Relaxed structures from a DFT study of self-trapped holes (a peroxide at charge +2) in amorphous In-Zn oxide (In:Zn = 1:2)

They can include metastable forms and reference structures, such as a clean host or a free molecule. Learned potentials proposed many of the starting structures, and made any amorphous part.

A periodic cell (In24O84Zn48, charge +1, net moment 1 μB), relaxed in HSE06:
156
Lattice="12.4378 0 0 0 12.4378 0 0 0 12.4378" pbc="T T T"
O 12.242 2.108 0.123
Zn 1.775 9.912 0.087
In 12.291 12.374 0.119
In 11.557 8.203 0.222
O 1.987 0.433 0.313
O 10.199 12.258 0.367
In 1.962 2.524 0.455
O 6.571 0.776 0.667
O 4.714 10.817 0.88
Zn 8.451 1.474 0.971
Zn 10.266 5.439 1.148
O 7.783 10.086 1.158
Zn 5.919 2.899 1.42
O 3.745 2.997 1.512
O 8.523 4.582 1.478
Zn 3.207 11.959 1.462
O 1.677 5.702 1.56
O 10.007 7.414 1.565
Zn 6.476 11.478 1.561
Zn 2.005 7.667 1.711
Zn 11.664 2.515 1.94
In 3.741 5.196 1.879
Zn 7.161 5.901 1.899
O 4.152 7.463 1.931
O 2.239 10.174 1.971
O 0.183 8.314 2.069
Zn 4.066 9.436 2.142
O 10.024 1.61 2.339
O 5.69 4.745 2.341
O 12.363 11.991 2.262
Zn 10.348 12.124 2.385
O 11.205 4.37 2.457
O 7.434 2.315 2.581
O 1.155 2.605 2.571
In 8.573 8.959 2.732
Zn 0.35 10.144 2.805
In 9.127 3.438 3.149
O 7.243 7.41 3.141
O 10.033 10.401 3.057
O 3.111 0.457 3.2
Zn 1.137 0.642 3.237
Zn 11.248 7.405 3.185
In 0.748 4.774 3.295
O 6.064 11.892 3.447
In 3.284 2.583 3.634
Zn 5.373 7.657 3.663
O 2.862 4.688 3.817
Zn 6.534 1.287 3.894
O 4.661 9.492 4.011
Zn 4.27 11.553 4.048
Zn 6.066 4.484 4.262
O 5.243 2.682 4.382
O 0.011 6.466 4.369
O 9.803 7.847 4.35
O 8.055 4.784 4.484
O 12.263 9.751 4.712
Zn 8.296 6.731 4.811
O 9.89 2.575 4.972
O 5.283 6.204 4.954
O 7.998 9.727 5.023
O 0.685 0.739 5.112
In 10.132 9.827 5.115
O 0.264 3.935 5.225
Zn 0.887 8.159 5.219
Zn 6.754 11.165 5.182
Zn 11.768 2.184 5.338
Zn 3.363 5.911 5.304
Zn 9.148 0.872 5.414
O 2.736 7.734 5.427
O 7.287 0.61 5.594
Zn 12.335 11.523 5.671
O 2.954 2.334 5.817
O 10.331 11.894 5.823
O 1.871 10.44 5.871
O 3.814 11.599 5.925
In 3.915 9.292 6.023
Zn 8.486 3.803 6.073
Zn 2.417 0.496 6.178
In 11.724 5.572 6.217
Zn 4.92 2.569 6.305
Zn 6.087 6.078 6.736
O 7.837 7.047 6.741
O 6.203 4.068 6.758
O 5.802 10.106 6.769
In 1.567 3.507 6.885
O 0.16 7.397 6.908
O 9.963 4.851 7.046
O 2.866 5.189 7.034
In 7.754 9.184 7.061
O 9.993 9.424 7.24
O 12.033 2.251 7.282
O 8.448 2.54 7.516
Zn 7.201 0.887 7.612
O 5.103 1.215 7.72
O 12.239 11.548 7.703
Zn 1.518 6.461 7.945
O 8.011 11.528 7.87
O 0.346 4.885 8.026
In 1.579 10.454 7.976
In 10.102 11.54 8.017
In 4.565 11.556 7.987
Zn 11.471 8.366 8.096
In 10.353 3.034 8.242
Zn 8.838 6.081 8.2
O 3.453 9.535 8.204
O 2.471 12.354 8.213
O 5.242 6.796 8.266
In 0.334 0.911 8.695
In 6.702 3.522 8.717
Zn 3.937 5.483 8.676
O 1.827 2.487 8.767
Zn 3.735 2.05 9.03
O 10.259 7.131 9.076
O 10.419 1.037 9.152
O 7.558 8.973 9.203
O 0.623 9.109 9.231
O 4.663 3.823 9.359
Zn 5.989 7.928 9.499
Zn 7.241 10.916 9.537
O 7.091 1.664 9.581
O 7.929 4.924 9.55
O 2.463 6.536 9.648
Zn 0.79 3.876 9.718
Zn 9.44 8.752 9.755
O 10.227 10.552 9.894
O 5.399 11.472 9.933
O 11.248 3.851 9.991
In 2.822 8.545 10.085
Zn 8.859 1.068 10.324
Zn 12.114 10.476 10.286
Zn 10.941 5.825 10.366
O 0.518 12.321 10.485
Zn 2.535 0.007 10.806
O 3.916 1.387 10.864
O 4.861 8.46 10.951
O 2.784 10.51 10.966
O 7.891 11.943 11.01
In 5.956 0.936 11.152
O 1.847 3.919 11.349
Zn 4.465 3.97 11.286
Zn 4.731 10.376 11.422
Zn 10.84 2.783 11.507
O 12.234 6.554 11.62
In 7.918 4.421 11.69
O 9.672 8.73 11.715
O 9.001 2.482 11.769
O 9.607 5.652 11.759
In 1.808 5.977 11.751
O 6.16 3.295 11.926
In 9.126 10.709 12.071
O 3.924 5.57 12.201
O 2.198 8.029 12.152
O 12.292 10.158 12.227
Zn 8.605 7.306 12.342
O 6.907 6.505 12.435
Zn 5.051 7.159 12.405

A periodic cell (In24O84Zn48), relaxed in r2SCAN:
156
Lattice="12.4378 0 0 0 12.4378 0 0 0 12.4378" pbc="T T T"
O 12.241 2.165 0.094
Zn 1.742 9.951 0.067
In 12.25 12.422 0.1
In 11.544 8.213 0.192
O 1.961 0.441 0.298
O 10.139 12.328 0.346
In 1.978 2.534 0.426
O 6.539 0.828 0.676
O 4.698 10.858 0.859
Zn 8.448 1.488 0.959
Zn 10.253 5.499 1.132
O 7.704 10.052 1.055
Zn 5.905 2.898 1.407
Zn 3.191 11.983 1.441
O 3.752 3.015 1.496
O 8.506 4.639 1.466
O 1.67 5.729 1.547
Zn 6.483 11.5 1.518
O 9.975 7.47 1.557
Zn 2.013 7.706 1.732
Zn 11.686 2.557 1.929
In 3.741 5.224 1.879
Zn 7.138 5.938 1.909
O 4.13 7.502 1.927
O 0.179 8.325 2.024
O 2.217 10.207 1.951
Zn 4.061 9.485 2.132
O 12.312 12.031 2.239
O 10.04 1.675 2.309
O 5.692 4.747 2.338
O 11.19 4.41 2.423
Zn 10.296 12.199 2.385
O 7.447 2.353 2.565
O 1.151 2.618 2.56
In 8.506 8.975 2.686
Zn 0.328 10.177 2.733
O 9.854 10.514 3.015
In 9.14 3.489 3.136
O 7.168 7.439 3.143
O 3.082 0.482 3.167
Zn 1.103 0.647 3.236
Zn 11.253 7.516 3.216
In 0.727 4.823 3.291
O 6.109 11.933 3.394
In 3.26 2.6 3.626
Zn 5.303 7.717 3.72
O 2.852 4.707 3.813
Zn 6.561 1.319 3.88
O 4.669 9.583 3.98
Zn 4.311 11.654 4.01
Zn 6.051 4.497 4.268
O 9.741 7.897 4.315
O 5.237 2.688 4.367
O 12.424 6.505 4.359
O 8.043 4.823 4.473
O 12.111 9.736 4.529
Zn 8.26 6.771 4.801
O 5.273 6.213 4.95
O 9.884 2.589 4.962
O 7.933 9.751 5.02
O 0.681 0.678 5.122
In 10.058 9.911 5.072
O 0.226 3.927 5.195
O 2.768 7.767 5.197
Zn 6.68 11.183 5.18
Zn 11.756 2.132 5.323
Zn 3.334 5.949 5.287
Zn 0.92 8.357 5.289
Zn 9.125 0.887 5.4
O 7.26 0.627 5.594
Zn 0.021 11.365 5.673
O 2.932 2.353 5.811
O 10.35 11.944 5.811
O 3.9 11.731 5.874
In 3.752 9.437 5.959
Zn 8.461 3.828 6.051
O 1.686 10.166 6.052
Zn 2.419 0.486 6.159
In 11.7 5.619 6.176
Zn 4.903 2.566 6.287
O 6.176 4.094 6.718
Zn 6.05 6.11 6.732
O 7.807 7.072 6.734
O 5.761 10.119 6.756
In 1.537 3.538 6.862
O 0.161 7.438 6.896
O 9.933 4.887 7.022
O 2.827 5.251 7.022
In 7.708 9.216 7.061
O 9.968 9.457 7.231
O 12.014 2.279 7.257
O 8.427 2.565 7.484
Zn 7.19 0.92 7.61
O 5.107 1.279 7.741
O 12.218 11.563 7.73
In 4.579 11.587 7.946
O 7.979 11.556 7.872
O 0.305 4.912 8.018
Zn 1.465 6.496 7.969
In 10.087 11.585 7.988
Zn 11.459 8.411 8.07
In 1.571 10.464 8.072
In 10.334 3.081 8.229
Zn 8.807 6.109 8.18
O 2.481 12.39 8.219
O 5.283 6.739 8.338
O 3.477 9.546 8.251
In 0.317 0.941 8.678
In 6.668 3.557 8.692
Zn 3.898 5.491 8.67
O 1.807 2.528 8.76
Zn 3.701 2.061 9.01
O 10.242 7.154 9.041
O 10.399 1.082 9.149
O 7.537 9.013 9.22
O 4.627 3.833 9.342
O 0.566 9.094 9.294
O 7.945 4.932 9.528
Zn 5.98 7.952 9.514
O 7.098 1.707 9.574
O 2.445 6.539 9.646
Zn 7.22 10.955 9.551
Zn 0.776 3.915 9.716
Zn 9.437 8.783 9.713
O 10.176 10.608 9.9
O 5.378 11.534 9.93
O 11.24 3.888 9.995
In 2.83 8.556 10.094
Zn 8.855 1.107 10.325
Zn 10.911 5.855 10.334
Zn 12.066 10.506 10.281
O 0.498 12.342 10.476
Zn 2.52 0.039 10.784
O 3.869 1.45 10.879
O 4.864 8.503 10.971
O 2.763 10.548 10.959
O 7.858 12.001 11.017
In 5.933 0.993 11.143
O 1.895 3.939 11.312
Zn 4.394 3.98 11.27
Zn 4.721 10.428 11.404
Zn 10.809 2.847 11.524
O 12.211 6.541 11.603
In 7.882 4.463 11.685
O 9.585 5.702 11.741
O 9.669 8.74 11.672
O 8.975 2.526 11.772
In 1.796 6.001 11.755
O 6.115 3.32 11.904
In 9.116 10.731 12.04
O 2.172 8.065 12.149
O 3.924 5.609 12.194
O 12.25 10.203 12.231
Zn 8.569 7.358 12.329
O 6.885 6.532 12.428
Zn 5.038 7.204 12.421

A periodic cell (In24O84Zn48, charge +1, net moment 1 μB), relaxed in HSE06:
156
Lattice="12.4378 0 0 0 12.4378 0 0 0 12.4378" pbc="T T T"
O 12.255 2.119 0.137
In 12.292 12.379 0.139
In 11.585 8.255 0.198
Zn 1.805 9.949 0.16
O 2.003 0.468 0.443
O 10.208 12.24 0.353
In 1.929 2.577 0.5
O 6.597 0.711 0.604
Zn 8.415 1.458 0.947
O 4.694 10.752 0.908
O 7.782 10.1 1.074
Zn 10.287 5.455 1.16
Zn 5.902 3.027 1.416
O 3.744 3.067 1.501
O 8.525 4.619 1.464
O 1.636 5.678 1.501
O 10.014 7.448 1.545
Zn 6.453 11.459 1.572
Zn 3.258 11.971 1.582
Zn 7.155 5.952 1.837
Zn 1.943 7.652 1.765
Zn 11.635 2.543 1.946
In 3.737 5.31 1.878
O 2.229 10.247 2.035
O 0.158 8.381 2.084
Zn 4.021 9.393 2.183
O 9.982 1.643 2.267
O 5.682 4.841 2.344
O 3.885 7.439 2.252
O 12.321 12.007 2.274
O 11.232 4.403 2.45
Zn 10.304 12.164 2.376
O 7.375 2.347 2.512
O 1.161 2.624 2.584
In 8.598 8.95 2.602
Zn 0.383 10.197 2.869
In 9.069 3.444 3.128
O 7.228 7.449 3.097
O 9.938 10.466 3.097
Zn 1.141 0.659 3.19
Zn 11.223 7.447 3.182
In 0.745 4.816 3.284
O 3.127 0.433 3.37
O 6.027 11.91 3.429
In 3.272 2.634 3.637
Zn 5.372 7.655 3.695
Zn 6.471 1.319 3.826
O 2.846 4.751 3.814
O 4.591 9.443 4.066
Zn 4.292 11.461 4.215
Zn 6.051 4.551 4.273
O 9.748 7.949 4.3
O 5.222 2.764 4.363
O 12.434 6.523 4.355
O 8.03 4.792 4.462
Zn 8.332 6.704 4.751
O 12.334 9.894 4.809
O 9.911 2.665 4.869
O 0.554 0.819 5.025
O 5.272 6.229 5.032
In 10.018 9.91 5.119
O 0.328 4.003 5.234
Zn 0.822 8.179 5.234
O 7.864 9.815 5.173
Zn 11.727 2.315 5.317
Zn 3.346 5.949 5.307
Zn 6.792 11.367 5.275
O 7.165 0.808 5.593
Zn 12.094 11.715 5.648
Zn 9.069 1.113 5.655
O 2.197 10.841 5.711
O 2.95 2.308 5.79
O 2.616 7.731 5.795
O 10.158 11.965 5.858
Zn 2.249 0.538 6.043
Zn 8.376 3.84 6.135
In 4.099 9.135 6.136
O 4.848 11.182 6.147
In 11.739 5.57 6.243
Zn 4.997 2.559 6.286
O 8.016 6.889 6.709
O 6.345 4.014 6.78
Zn 6.103 6.259 6.804
In 1.606 3.517 6.901
O 0.081 7.42 6.902
O 10 4.8 7.029
O 2.982 5.158 7.05
In 7.791 8.986 7.061
O 5.737 8.411 7.153
O 9.977 9.448 7.223
O 8.671 2.291 7.307
O 12.04 2.296 7.266
Zn 7.103 1.024 7.661
In 1.493 10.454 7.744
O 12.171 11.573 7.653
O 4.994 1.291 7.769
Zn 1.617 6.55 7.797
O 7.854 11.588 7.805
O 2.371 12.381 7.946
O 0.449 4.951 8.022
In 9.973 11.574 8.019
Zn 11.434 8.393 8.103
In 4.393 11.713 8.114
Zn 8.924 6.007 8.221
O 3.376 9.679 8.201
In 10.337 3.058 8.271
In 0.279 0.929 8.686
Zn 3.925 5.511 8.747
O 1.793 2.47 8.785
O 5.768 6.101 8.752
In 6.516 3.859 8.855
Zn 3.679 2.089 9.059
O 10.27 7.144 9.1
Zn 5.847 8.015 9.106
O 10.446 1.046 9.189
O 7.582 8.996 9.205
O 0.631 9.192 9.158
O 7.047 1.864 9.535
O 4.511 3.805 9.46
O 8.303 4.622 9.512
Zn 7.179 10.905 9.479
O 2.5 6.646 9.575
Zn 0.845 3.917 9.713
Zn 9.43 8.765 9.757
O 10.238 10.573 9.863
O 11.326 3.856 9.996
O 5.364 11.509 9.953
In 2.705 8.668 10.069
Zn 8.804 1.181 10.241
Zn 12.136 10.547 10.249
Zn 10.997 5.824 10.357
O 0.564 12.375 10.493
O 4.834 8.489 10.707
O 3.907 1.415 10.905
O 7.897 12.007 10.875
Zn 2.531 0.059 10.966
O 2.793 10.572 11.026
In 5.979 0.994 11.112
Zn 4.319 3.857 11.389
O 1.931 3.955 11.353
Zn 4.735 10.345 11.439
Zn 10.869 2.759 11.476
O 12.284 6.637 11.56
In 8.001 4.372 11.687
In 1.843 6.039 11.729
O 9.701 8.775 11.71
O 9.03 2.467 11.77
O 9.682 5.644 11.766
Zn 5.239 6.977 11.805
O 6.153 3.338 11.916
In 9.097 10.768 11.978
O 3.959 5.625 12.178
Zn 8.672 7.295 12.245
O 2.209 8.079 12.17
O 12.336 10.191 12.186
O 6.992 6.452 12.323
